Relaxed structures from a DFT study of a proton bound to N at the 180° domain wall on (10-10) in wurtzite GaN

They can include metastable forms and reference structures, such as a clean host or a free molecule. Learned potentials proposed many of the starting structures, and made any amorphous part.

The defect with the wall at one place (Ga108HN108, charge +1), relaxed in r2SCAN+rVV10:
217
Lattice="10.3488 0 0 0 9.5308 0 0.0003 1.5883 24.8542" pbc="T T T"
N 2.851 2.292 0.972
Ga 4.83 2.292 0.985
N 8.025 2.292 0.97
Ga 10.004 2.292 0.984
N 2.851 5.469 0.974
Ga 4.83 5.469 0.988
N 8.025 5.469 0.971
Ga 10.004 5.469 0.985
N 2.851 8.646 0.972
Ga 4.83 8.646 0.986
N 8.025 8.646 0.97
Ga 10.004 8.646 0.984
Ga 7.398 0.704 1.85
N 0.283 0.704 1.865
Ga 2.223 0.704 1.851
N 5.458 0.704 1.866
N 0.283 3.88 1.865
Ga 2.223 3.88 1.851
N 5.458 3.88 1.866
Ga 7.398 3.88 1.85
N 0.283 7.058 1.866
Ga 2.223 7.058 1.851
N 5.458 7.058 1.866
Ga 7.398 7.058 1.85
N 2.862 0.704 3.693
Ga 4.808 0.704 3.704
N 8.036 0.704 3.693
Ga 9.982 0.704 3.704
N 2.862 3.88 3.694
Ga 4.808 3.88 3.704
N 8.036 3.88 3.693
Ga 9.982 3.88 3.704
N 2.862 7.058 3.694
Ga 4.808 7.058 3.704
N 8.036 7.058 3.693
Ga 9.982 7.058 3.704
N 0.274 2.292 4.611
Ga 2.22 2.292 4.598
N 5.449 2.292 4.611
Ga 7.395 2.292 4.597
N 0.274 5.469 4.611
Ga 2.22 5.469 4.597
N 5.449 5.469 4.61
Ga 7.395 5.469 4.597
N 0.274 8.646 4.611
Ga 2.22 8.646 4.597
N 5.449 8.646 4.61
Ga 7.395 8.646 4.597
N 2.87 2.292 6.439
N 8.045 2.292 6.439
N 2.87 5.469 6.438
Ga 4.81 5.469 6.449
N 8.045 5.468 6.438
N 2.87 8.646 6.438
Ga 4.81 8.646 6.449
N 8.045 8.647 6.438
Ga 4.81 2.292 6.45
Ga 9.984 2.292 6.451
Ga 9.984 5.468 6.45
Ga 9.984 8.647 6.45
N 0.263 0.704 7.333
Ga 2.242 0.703 7.317
N 5.438 0.704 7.331
Ga 7.417 0.704 7.317
N 0.263 3.88 7.333
Ga 2.242 3.881 7.317
N 5.438 3.881 7.331
Ga 7.417 3.881 7.317
N 0.262 7.058 7.331
Ga 2.241 7.058 7.315
N 5.439 7.058 7.327
Ga 7.418 7.058 7.316
Ga 0.331 0.704 9.268
N 2.31 0.703 9.266
Ga 5.504 0.703 9.264
N 7.483 0.704 9.267
Ga 0.331 3.88 9.268
N 2.31 3.881 9.266
Ga 5.504 3.881 9.264
N 7.483 3.881 9.267
Ga 0.33 7.058 9.265
N 2.308 7.058 9.263
Ga 5.504 7.058 9.259
N 7.483 7.058 9.265
Ga 2.938 2.292 10.131
Ga 8.113 2.292 10.133
Ga 2.937 5.471 10.133
Ga 8.113 5.47 10.135
Ga 2.937 8.644 10.133
Ga 8.113 8.645 10.135
N 4.879 2.292 10.158
N 10.052 2.292 10.165
N 4.878 5.472 10.154
N 10.052 5.469 10.16
N 4.878 8.643 10.154
N 10.052 8.646 10.16
Ga 0.358 2.292 11.989
N 2.3 2.292 11.986
Ga 5.539 2.292 11.978
N 7.484 2.292 11.995
Ga 0.356 5.475 11.983
N 2.3 5.474 11.986
Ga 5.538 5.479 11.973
N 7.482 5.468 11.991
Ga 0.356 8.64 11.983
N 2.3 8.641 11.986
Ga 5.538 8.636 11.973
N 7.482 8.647 11.991
Ga 2.94 3.884 12.873
N 4.884 3.885 12.876
Ga 8.122 3.88 12.892
N 10.073 3.882 12.917
Ga 2.941 7.058 12.899
N 4.895 7.057 12.91
Ga 8.118 7.058 12.899
N 10.065 7.057 12.909
Ga 2.94 10.231 12.874
N 4.884 10.23 12.876
Ga 8.122 10.235 12.892
N 10.073 10.233 12.917
Ga 0.429 3.933 14.712
N 2.367 3.887 14.739
N 7.435 3.917 14.723
Ga 5.452 3.957 14.695
Ga 0.352 7.058 14.738
N 2.299 7.057 14.74
Ga 5.543 7.057 14.738
N 7.491 7.057 14.746
Ga 0.429 10.182 14.712
N 2.367 10.228 14.738
Ga 5.452 10.158 14.695
N 7.435 10.198 14.722
Ga 2.976 2.292 15.664
N 4.988 2.292 15.664
Ga 7.42 2.292 15.662
H 9.327 2.293 15.674
N 10.336 2.292 15.666
Ga 2.943 5.489 15.673
N 4.886 5.493 15.677
Ga 8.127 5.473 15.669
N 10.075 5.462 15.661
Ga 2.943 8.626 15.673
N 4.886 8.622 15.677
Ga 8.127 8.642 15.669
N 10.075 8.653 15.661
N 2.369 2.292 17.508
N 7.436 2.292 17.539
Ga 0.358 5.471 17.505
N 2.304 5.472 17.5
Ga 5.538 5.477 17.51
N 7.487 5.466 17.495
Ga 0.358 8.644 17.505
N 2.304 8.643 17.5
Ga 5.538 8.638 17.51
N 7.487 8.649 17.495
Ga 0.431 2.292 17.568
Ga 5.454 2.292 17.597
Ga 2.945 3.901 18.439
N 4.887 3.906 18.439
Ga 8.127 3.889 18.424
N 10.076 3.875 18.415
Ga 2.946 7.058 18.428
N 4.896 7.057 18.421
Ga 8.121 7.058 18.425
N 10.067 7.058 18.414
Ga 2.945 10.213 18.439
N 4.887 10.209 18.439
Ga 8.127 10.226 18.424
N 10.076 10.24 18.415
N 7.484 3.881 20.248
N 7.478 7.058 20.249
N 7.484 10.234 20.248
Ga 0.352 3.884 20.272
N 2.3 3.882 20.258
Ga 5.534 3.888 20.282
Ga 0.355 7.058 20.261
N 2.305 7.058 20.253
Ga 5.529 7.058 20.267
Ga 0.352 10.231 20.272
N 2.301 10.233 20.258
Ga 5.534 10.226 20.282
Ga 2.946 2.292 21.171
N 4.893 2.292 21.169
Ga 8.122 2.292 21.17
N 10.066 2.292 21.17
Ga 2.945 5.471 21.175
N 4.891 5.473 21.177
Ga 8.121 5.472 21.17
N 10.065 5.472 21.169
Ga 2.945 8.643 21.175
N 4.891 8.642 21.177
Ga 8.121 8.643 21.17
N 10.065 8.643 21.169
Ga 0.353 2.292 23.022
N 2.293 2.292 22.998
Ga 5.526 2.292 23.024
N 7.466 2.292 22.996
Ga 0.351 5.47 23.022
N 2.291 5.47 23.001
Ga 5.527 5.471 23.027
N 7.467 5.469 22.997
Ga 0.352 8.645 23.022
N 2.291 8.645 23.001
Ga 5.526 8.644 23.027
N 7.467 8.646 22.997
Ga 2.919 3.881 23.89
N 4.898 3.881 23.893
Ga 8.094 3.881 23.888
N 10.072 3.881 23.891
Ga 2.919 7.057 23.892
N 4.898 7.057 23.897
Ga 8.094 7.057 23.889
N 10.072 7.057 23.893
Ga 2.919 10.234 23.89
N 4.898 10.234 23.894
Ga 8.094 10.234 23.888
N 10.072 10.234 23.892

The defect with the wall at one place (Ga108HN108, charge +1), relaxed in r2SCAN+rVV10:
217
Lattice="10.3488 0 0 0 9.5308 0 0.0003 1.5883 24.8542" pbc="T T T"
N 2.86 2.295 0.969
Ga 4.84 2.295 0.963
N 8.036 2.295 0.967
Ga 10.014 2.295 0.969
N 2.861 5.472 0.971
Ga 4.84 5.471 0.968
N 8.034 5.471 0.969
Ga 10.013 5.472 0.972
N 2.861 8.649 0.971
Ga 4.84 8.649 0.968
N 8.034 8.649 0.969
Ga 10.013 8.649 0.972
Ga 2.231 0.707 1.839
Ga 7.407 0.709 1.836
Ga 2.231 3.883 1.838
Ga 7.407 3.881 1.837
Ga 2.231 7.06 1.837
Ga 7.406 7.06 1.835
N 0.292 0.706 1.864
N 5.466 0.709 1.858
N 0.291 3.884 1.864
N 5.466 3.881 1.858
N 0.291 7.061 1.868
N 5.465 7.06 1.862
N 2.861 0.705 3.695
Ga 4.806 0.717 3.677
N 8.043 0.711 3.69
Ga 9.987 0.713 3.687
N 2.861 3.884 3.695
Ga 4.806 3.873 3.677
N 8.043 3.878 3.69
Ga 9.987 3.877 3.687
N 2.86 7.06 3.698
Ga 4.805 7.06 3.682
N 8.044 7.06 3.689
Ga 9.986 7.06 3.693
N 0.278 2.295 4.613
Ga 2.226 2.295 4.603
N 5.449 2.295 4.614
Ga 7.403 2.295 4.603
N 0.272 5.471 4.621
Ga 2.222 5.473 4.596
N 5.461 5.467 4.579
Ga 7.405 5.468 4.577
Ga 2.222 8.648 4.596
N 0.271 8.65 4.62
N 5.46 8.653 4.579
Ga 7.404 8.652 4.577
N 2.854 2.295 6.45
Ga 4.802 2.295 6.442
N 8.046 2.295 6.444
Ga 9.992 2.295 6.442
N 2.911 5.434 6.426
Ga 4.894 5.395 6.399
Ga 9.918 5.42 6.417
N 7.979 5.465 6.442
N 2.91 8.684 6.426
Ga 4.892 8.725 6.399
N 7.978 8.655 6.442
Ga 9.915 8.702 6.415
N 0.27 0.699 7.365
Ga 2.219 0.71 7.373
N 5.459 0.73 7.381
Ga 7.402 0.726 7.377
N 0.271 3.89 7.365
Ga 2.219 3.879 7.373
N 5.46 3.859 7.381
Ga 7.403 3.863 7.377
N 0.01 7.062 7.371
H 1.019 7.07 7.386
Ga 2.927 7.059 7.365
N 5.357 7.06 7.368
Ga 7.369 7.06 7.367
N 2.859 0.703 9.199
Ga 4.808 0.714 9.214
N 8.042 0.709 9.204
Ga 9.988 0.708 9.209
N 2.859 3.885 9.199
Ga 4.808 3.875 9.214
N 8.042 3.88 9.204
Ga 9.988 3.881 9.209
N 2.909 7.06 9.242
N 7.977 7.06 9.212
Ga 4.891 7.06 9.301
Ga 9.915 7.06 9.273
N 0.28 2.294 10.118
Ga 2.226 2.294 10.129
N 5.451 2.294 10.125
Ga 7.401 2.294 10.132
N 5.46 5.446 10.143
N 0.271 5.477 10.119
Ga 2.22 5.463 10.128
Ga 7.402 5.45 10.143
N 0.271 8.643 10.119
Ga 2.22 8.657 10.129
N 5.46 8.674 10.143
Ga 7.402 8.669 10.143
N 2.87 2.294 11.953
Ga 4.82 2.294 11.971
N 8.043 2.294 11.957
Ga 9.993 2.294 11.965
N 2.864 5.471 11.952
Ga 4.814 5.463 11.986
N 8.047 5.469 11.962
Ga 9.996 5.468 11.977
N 2.864 8.649 11.953
N 8.047 8.65 11.962
Ga 4.814 8.656 11.986
Ga 9.996 8.651 11.977
N 0.283 3.88 12.873
Ga 2.228 3.88 12.874
N 5.458 3.879 12.881
Ga 7.403 3.88 12.879
N 0.282 7.059 12.873
Ga 2.226 7.059 12.874
N 5.455 7.059 12.873
Ga 7.402 7.059 12.875
N 0.283 10.239 12.873
Ga 2.227 10.239 12.874
N 5.457 10.24 12.881
Ga 7.403 10.239 12.879
N 2.882 3.882 14.701
Ga 4.822 3.881 14.731
N 8.057 3.882 14.705
Ga 9.997 3.881 14.726
N 2.882 7.059 14.7
Ga 4.823 7.059 14.728
N 8.056 7.059 14.702
Ga 9.996 7.059 14.726
N 2.882 10.237 14.701
Ga 4.822 10.238 14.731
N 8.057 10.237 14.704
Ga 9.997 10.237 14.726
N 0.277 2.294 15.597
Ga 2.255 2.294 15.593
N 5.451 2.294 15.601
Ga 7.43 2.294 15.596
N 0.276 5.471 15.595
Ga 2.255 5.471 15.592
N 5.451 5.471 15.597
Ga 7.43 5.471 15.594
N 0.276 8.648 15.595
Ga 2.255 8.648 15.592
N 5.451 8.648 15.597
Ga 7.43 8.648 15.594
Ga 0.343 2.294 17.543
N 2.323 2.294 17.529
Ga 5.518 2.294 17.546
N 7.497 2.294 17.532
Ga 0.344 5.471 17.542
N 2.323 5.471 17.529
Ga 5.518 5.471 17.544
N 7.497 5.471 17.53
Ga 0.344 8.648 17.542
N 2.323 8.648 17.528
Ga 5.518 8.648 17.543
N 7.497 8.648 17.53
Ga 2.95 3.883 18.408
N 4.889 3.883 18.424
Ga 8.125 3.883 18.409
N 10.064 3.883 18.423
Ga 2.95 7.06 18.408
N 4.889 7.06 18.423
Ga 8.125 7.06 18.409
N 10.064 7.06 18.423
Ga 2.95 10.236 18.408
N 4.889 10.236 18.424
Ga 8.125 10.236 18.409
N 10.064 10.236 18.423
Ga 0.364 3.883 20.262
N 2.311 3.883 20.251
Ga 5.539 3.883 20.262
N 7.485 3.883 20.252
Ga 0.364 7.06 20.262
N 2.311 7.06 20.251
Ga 5.539 7.06 20.262
N 7.485 7.06 20.251
Ga 0.365 10.236 20.262
N 2.311 10.236 20.251
Ga 5.539 10.236 20.262
N 7.485 10.236 20.252
Ga 2.951 2.294 21.155
N 4.897 2.294 21.168
Ga 8.126 2.294 21.155
N 10.072 2.294 21.169
Ga 2.951 5.472 21.155
N 4.897 5.472 21.168
Ga 8.126 5.472 21.155
N 10.072 5.472 21.169
Ga 2.951 8.648 21.155
N 4.897 8.648 21.169
Ga 8.126 8.648 21.156
N 10.072 8.648 21.169
Ga 0.361 2.294 23.009
N 2.3 2.294 22.996
Ga 5.535 2.294 23.007
N 7.475 2.294 22.996
Ga 0.361 5.472 23.009
N 2.3 5.472 22.996
Ga 5.535 5.472 23.007
N 7.475 5.472 22.996
Ga 0.361 8.648 23.009
N 2.3 8.649 22.997
Ga 5.535 8.648 23.009
N 7.475 8.649 22.997
Ga 2.927 3.883 23.874
N 4.906 3.883 23.885
Ga 8.104 3.883 23.873
N 10.083 3.883 23.889
Ga 2.928 7.06 23.875
N 4.907 7.06 23.889
Ga 8.103 7.06 23.875
N 10.082 7.06 23.892
Ga 2.928 10.237 23.875
N 4.907 10.237 23.889
Ga 8.103 10.237 23.875
N 10.082 10.237 23.892

The defect with the wall at one place (Ga108HN108, charge +1), relaxed in r2SCAN+rVV10:
217
Lattice="10.3488 0 0 0 9.5308 0 0.0003 1.5883 24.8542" pbc="T T T"
N 2.854 2.291 0.971
Ga 4.833 2.291 0.979
N 8.029 2.292 0.969
Ga 10.008 2.291 0.978
N 2.854 5.469 0.971
Ga 4.833 5.469 0.979
N 8.029 5.469 0.97
Ga 10.008 5.469 0.978
N 2.854 8.646 0.97
Ga 4.833 8.646 0.979
N 8.029 8.646 0.969
Ga 10.008 8.646 0.978
Ga 2.226 0.703 1.845
Ga 7.401 0.703 1.844
Ga 2.226 3.88 1.844
Ga 7.401 3.88 1.844
Ga 2.226 7.057 1.844
Ga 7.401 7.057 1.844
N 0.286 0.703 1.863
N 5.461 0.703 1.864
N 0.286 3.88 1.863
N 5.461 3.88 1.863
N 0.286 7.057 1.863
N 5.461 7.058 1.863
N 2.864 0.703 3.692
Ga 4.81 0.703 3.698
N 8.039 0.703 3.691
Ga 9.985 0.703 3.698
N 2.864 3.88 3.691
Ga 4.81 3.88 3.696
N 8.039 3.88 3.691
Ga 9.985 3.88 3.697
N 2.864 7.058 3.691
Ga 4.81 7.058 3.697
N 8.039 7.057 3.691
Ga 9.985 7.058 3.697
N 0.277 2.291 4.609
Ga 2.223 2.292 4.592
N 5.451 2.292 4.609
Ga 7.397 2.292 4.591
N 0.277 5.469 4.607
Ga 2.223 5.469 4.59
N 5.451 5.469 4.605
Ga 7.397 5.469 4.59
N 0.277 8.646 4.609
Ga 2.223 8.645 4.592
N 5.451 8.646 4.609
Ga 7.397 8.646 4.591
N 2.872 2.292 6.439
Ga 4.812 2.292 6.445
N 8.047 2.292 6.436
Ga 9.986 2.291 6.444
N 2.872 5.469 6.435
Ga 4.812 5.469 6.439
N 8.048 5.468 6.435
Ga 9.986 5.468 6.443
N 2.872 8.645 6.439
Ga 4.812 8.645 6.445
N 8.047 8.646 6.436
Ga 9.986 8.646 6.444
N 0.26 0.703 7.334
Ga 2.24 0.703 7.31
N 5.443 0.703 7.329
Ga 7.421 0.703 7.31
N 0.262 3.88 7.33
Ga 2.242 3.882 7.311
N 5.442 3.883 7.324
Ga 7.422 3.881 7.311
N 0.262 7.057 7.33
Ga 2.242 7.055 7.311
N 5.442 7.054 7.324
Ga 7.422 7.057 7.311
Ga 0.331 0.703 9.267
N 2.306 0.703 9.263
Ga 5.513 0.703 9.256
N 7.491 0.703 9.268
Ga 0.328 3.886 9.26
N 2.306 3.885 9.263
Ga 5.509 3.891 9.252
N 7.489 3.879 9.265
Ga 5.51 7.046 9.252
Ga 0.328 7.051 9.26
N 2.306 7.052 9.263
N 7.489 7.058 9.265
Ga 2.938 2.295 10.114
N 4.873 2.296 10.13
Ga 8.119 2.291 10.131
Ga 2.937 5.468 10.141
Ga 8.114 5.468 10.139
Ga 2.938 8.642 10.114
N 4.873 8.641 10.13
Ga 8.119 8.646 10.131
N 10.06 2.293 10.171
N 4.882 5.468 10.165
N 10.053 5.468 10.163
N 10.06 8.644 10.171
Ga 0.431 2.345 11.966
N 2.365 2.298 11.987
N 7.432 2.328 11.97
Ga 5.453 2.367 11.951
Ga 0.353 5.468 11.993
N 2.296 5.468 11.99
Ga 5.544 5.468 11.994
N 7.489 5.468 11.994
Ga 0.43 8.592 11.966
N 2.365 8.639 11.987
Ga 5.453 8.57 11.951
N 7.432 8.609 11.97
Ga 2.94 3.9 12.921
N 4.884 3.904 12.927
Ga 8.123 3.884 12.915
N 10.072 3.873 12.91
Ga 2.94 7.037 12.921
N 4.884 7.033 12.927
Ga 8.123 7.053 12.915
N 10.072 7.064 12.91
Ga 2.972 10.234 12.911
N 4.983 10.234 12.913
Ga 7.424 10.234 12.908
H 9.326 10.235 12.93
N 10.336 10.234 12.916
N 2.304 3.883 14.749
N 7.486 3.877 14.744
N 2.304 7.054 14.749
N 7.487 7.06 14.744
Ga 0.358 3.882 14.754
Ga 5.538 3.888 14.76
Ga 5.538 7.049 14.76
Ga 0.358 7.055 14.754
Ga 0.432 10.234 14.819
N 2.369 10.234 14.758
Ga 5.455 10.234 14.844
N 7.436 10.234 14.786
Ga 2.944 2.312 15.689
N 4.887 2.317 15.688
Ga 8.126 2.3 15.674
N 10.075 2.286 15.664
Ga 2.944 5.468 15.677
N 4.895 5.468 15.67
Ga 8.12 5.468 15.674
N 10.066 5.468 15.663
Ga 2.944 8.624 15.689
N 4.887 8.62 15.688
Ga 8.126 8.637 15.674
N 10.075 8.651 15.664
Ga 0.354 2.295 17.519
N 2.301 2.293 17.507
Ga 5.536 2.299 17.528
N 7.484 2.292 17.497
Ga 0.357 5.468 17.508
N 2.306 5.468 17.502
Ga 5.53 5.468 17.514
N 7.479 5.468 17.498
Ga 0.354 8.642 17.519
N 2.301 8.644 17.507
Ga 5.536 8.638 17.528
N 7.484 8.645 17.497
Ga 2.942 3.882 18.43
N 4.891 3.884 18.425
Ga 8.118 3.882 18.425
N 10.065 3.883 18.418
Ga 2.943 7.055 18.43
N 4.891 7.053 18.425
Ga 8.118 7.054 18.425
N 10.065 7.054 18.418
Ga 2.943 10.234 18.426
N 4.894 10.234 18.418
Ga 8.119 10.234 18.425
N 10.066 10.234 18.418
N 7.477 10.234 20.25
Ga 0.353 3.881 20.263
N 2.302 3.881 20.254
Ga 5.528 3.882 20.267
N 7.477 3.88 20.251
Ga 0.353 7.056 20.263
N 2.302 7.056 20.255
Ga 5.528 7.055 20.267
N 7.477 7.057 20.251
Ga 0.354 10.234 20.263
N 2.303 10.234 20.252
Ga 5.527 10.234 20.264
Ga 2.945 2.292 21.167
N 4.89 2.292 21.169
Ga 8.12 2.292 21.165
N 10.065 2.292 21.167
Ga 2.945 5.468 21.169
N 4.89 5.468 21.173
Ga 8.12 5.468 21.166
N 10.064 5.468 21.169
Ga 2.945 8.645 21.167
N 4.891 8.645 21.169
Ga 8.12 8.645 21.165
N 10.065 8.645 21.167
Ga 0.353 2.292 23.015
N 2.293 2.292 22.997
Ga 5.527 2.291 23.017
N 7.467 2.292 22.996
Ga 0.353 5.468 23.016
N 2.292 5.468 22.999
Ga 5.527 5.468 23.019
N 7.467 5.468 22.997
Ga 0.353 8.645 23.015
N 2.293 8.646 22.997
Ga 5.527 8.646 23.017
N 7.468 8.645 22.996
Ga 2.921 3.88 23.884
N 4.9 3.879 23.891
Ga 8.095 3.88 23.883
N 10.074 3.88 23.89
Ga 2.921 7.057 23.884
N 4.9 7.058 23.892
Ga 8.096 7.057 23.883
N 10.074 7.057 23.89
Ga 2.921 10.234 23.884
N 4.9 10.234 23.891
Ga 8.096 10.234 23.883
N 10.074 10.234 23.89

The defect with the wall at one place (Ga108HN108, charge +1), relaxed in r2SCAN+rVV10:
217
Lattice="10.3488 0 0 0 9.5308 0 0.0003 1.5883 24.8542" pbc="T T T"
N 2.851 2.295 0.966
Ga 4.83 2.295 0.976
N 8.027 2.295 0.969
Ga 10.005 2.295 0.975
N 2.851 5.472 0.967
Ga 4.83 5.472 0.976
N 8.026 5.472 0.969
Ga 10.005 5.472 0.976
N 2.852 8.649 0.967
Ga 4.831 8.649 0.976
N 8.027 8.649 0.969
Ga 10.006 8.649 0.976
Ga 2.226 0.706 1.845
Ga 7.401 0.706 1.847
Ga 2.226 3.883 1.844
Ga 7.4 3.883 1.847
Ga 2.226 7.06 1.844
Ga 7.401 7.06 1.847
N 0.286 0.706 1.861
N 5.461 0.706 1.861
N 0.286 3.883 1.861
N 5.46 3.883 1.861
N 0.286 7.06 1.861
N 5.46 7.06 1.861
N 2.867 0.706 3.69
Ga 4.813 0.706 3.696
N 8.041 0.706 3.692
Ga 9.987 0.706 3.695
N 2.867 3.883 3.689
Ga 4.813 3.883 3.696
N 8.041 3.883 3.693
Ga 9.986 3.883 3.695
N 2.867 7.06 3.689
Ga 4.813 7.06 3.696
N 8.041 7.06 3.693
Ga 9.987 7.06 3.695
N 0.282 2.295 4.608
Ga 2.232 2.295 4.597
N 5.456 2.295 4.608
Ga 7.406 2.294 4.601
N 0.282 5.472 4.607
Ga 2.231 5.472 4.597
N 5.456 5.472 4.607
Ga 7.406 5.472 4.602
N 0.282 8.649 4.608
Ga 2.232 8.648 4.597
N 5.456 8.649 4.608
Ga 7.406 8.649 4.601
N 2.872 2.296 6.44
Ga 4.822 2.295 6.439
N 8.046 2.294 6.446
Ga 9.995 2.296 6.438
N 2.871 5.472 6.438
Ga 4.821 5.472 6.438
N 8.045 5.472 6.446
Ga 9.994 5.472 6.437
N 2.872 8.648 6.44
Ga 4.822 8.648 6.439
N 8.046 8.649 6.446
Ga 9.995 8.647 6.438
Ga 2.233 0.706 7.334
Ga 7.406 0.706 7.348
Ga 2.229 3.885 7.339
Ga 7.403 3.883 7.346
Ga 2.229 7.058 7.339
Ga 7.403 7.061 7.346
N 0.286 0.706 7.359
N 5.461 0.706 7.36
N 0.283 3.884 7.359
N 5.458 3.884 7.359
N 0.283 7.06 7.359
N 5.458 7.06 7.359
N 2.884 0.706 9.181
Ga 4.825 0.706 9.192
N 8.062 0.706 9.201
Ga 10.005 0.706 9.186
N 2.882 3.887 9.184
Ga 4.822 3.887 9.194
N 8.053 3.88 9.195
Ga 9.992 3.885 9.19
N 2.882 7.056 9.184
Ga 4.823 7.056 9.194
N 8.053 7.063 9.195
Ga 9.992 7.058 9.19
Ga 2.267 2.295 10.05
Ga 2.267 8.648 10.05
N 0.282 2.301 10.088
N 5.441 2.296 10.084
Ga 7.418 2.295 10.073
N 0.27 5.472 10.085
Ga 2.252 5.472 10.066
N 5.448 5.472 10.086
Ga 7.427 5.472 10.07
N 0.282 8.643 10.088
N 5.441 8.648 10.084
Ga 7.418 8.648 10.073
H 9.608 10.238 11.754
N 2.347 2.306 12.012
Ga 5.489 2.305 12.018
N 7.474 2.296 12.03
Ga 0.414 2.412 12.014
Ga 0.333 5.472 12.019
N 2.31 5.472 12.016
Ga 5.517 5.472 12.021
N 7.495 5.472 12.02
Ga 0.414 8.532 12.014
N 2.347 8.637 12.012
Ga 5.489 8.638 12.018
N 7.474 8.647 12.03
N 9.986 10.237 12.717
Ga 2.958 3.901 12.906
N 4.887 3.89 12.919
Ga 8.103 3.885 12.905
N 10.049 3.901 12.931
Ga 2.958 7.043 12.906
N 10.049 7.042 12.931
N 4.887 7.053 12.919
Ga 8.103 7.058 12.905
Ga 2.949 10.237 12.886
N 4.884 10.237 12.918
Ga 7.954 10.237 12.962
N 2.297 3.887 14.74
N 7.472 3.884 14.748
N 2.297 7.056 14.74
N 7.472 7.059 14.748
N 2.278 10.237 14.719
Ga 0.357 3.9 14.762
Ga 5.526 3.886 14.758
Ga 0.357 7.044 14.762
Ga 5.526 7.057 14.758
Ga 5.497 10.237 14.773
N 7.451 10.237 14.79
Ga 0.374 10.237 14.85
N 10.046 2.294 15.64
N 10.046 8.649 15.64
Ga 2.93 2.306 15.662
N 4.873 2.298 15.665
Ga 8.09 2.308 15.68
Ga 2.937 5.472 15.67
N 4.883 5.472 15.665
Ga 8.102 5.472 15.672
N 10.053 5.472 15.671
Ga 2.93 8.637 15.662
N 4.873 8.645 15.665
Ga 8.09 8.636 15.68
Ga 0.343 2.298 17.513
N 2.288 2.293 17.487
Ga 5.514 2.296 17.51
N 7.465 2.297 17.503
Ga 0.346 5.472 17.511
N 2.292 5.472 17.495
Ga 5.517 5.472 17.508
N 7.465 5.472 17.5
Ga 0.343 8.646 17.513
Ga 5.514 8.647 17.51
N 7.465 8.646 17.503
N 2.288 8.65 17.487
Ga 2.93 3.883 18.418
N 4.877 3.883 18.414
Ga 8.1 3.886 18.425
N 10.051 3.882 18.409
Ga 2.93 7.06 18.418
N 4.877 7.06 18.414
Ga 8.101 7.057 18.425
N 10.051 7.062 18.409
Ga 2.93 10.237 18.416
N 4.877 10.237 18.413
Ga 8.1 10.237 18.423
N 10.051 10.237 18.405
N 2.29 3.882 20.244
N 2.29 7.061 20.244
N 2.29 10.237 20.242
N 7.465 10.237 20.249
Ga 0.342 3.882 20.257
Ga 5.515 3.883 20.258
N 7.465 3.884 20.251
Ga 0.342 7.061 20.257
Ga 5.515 7.06 20.258
N 7.465 7.06 20.251
Ga 0.341 10.237 20.256
Ga 5.515 10.237 20.258
Ga 2.934 2.294 21.16
N 4.88 2.294 21.164
Ga 8.108 2.295 21.164
N 10.054 2.294 21.162
Ga 2.934 5.472 21.16
N 4.879 5.472 21.164
Ga 8.108 5.472 21.165
N 10.054 5.472 21.161
Ga 2.934 8.649 21.161
N 4.879 8.649 21.164
Ga 8.108 8.649 21.164
N 10.054 8.649 21.162
Ga 0.345 2.294 23.011
N 2.285 2.294 22.992
Ga 5.519 2.295 23.012
N 7.459 2.294 22.995
Ga 0.345 5.472 23.011
N 2.285 5.472 22.991
Ga 5.519 5.472 23.012
N 7.459 5.472 22.996
Ga 0.344 8.649 23.011
N 2.285 8.649 22.992
Ga 5.519 8.649 23.012
N 7.459 8.649 22.995
Ga 2.914 3.883 23.88
N 4.893 3.883 23.887
Ga 8.088 3.883 23.883
N 10.067 3.883 23.885
Ga 2.914 7.06 23.88
N 4.893 7.06 23.887
Ga 8.088 7.06 23.883
N 10.067 7.06 23.886
Ga 2.914 10.237 23.881
N 4.893 10.237 23.887
Ga 8.088 10.237 23.883
N 10.067 10.237 23.886
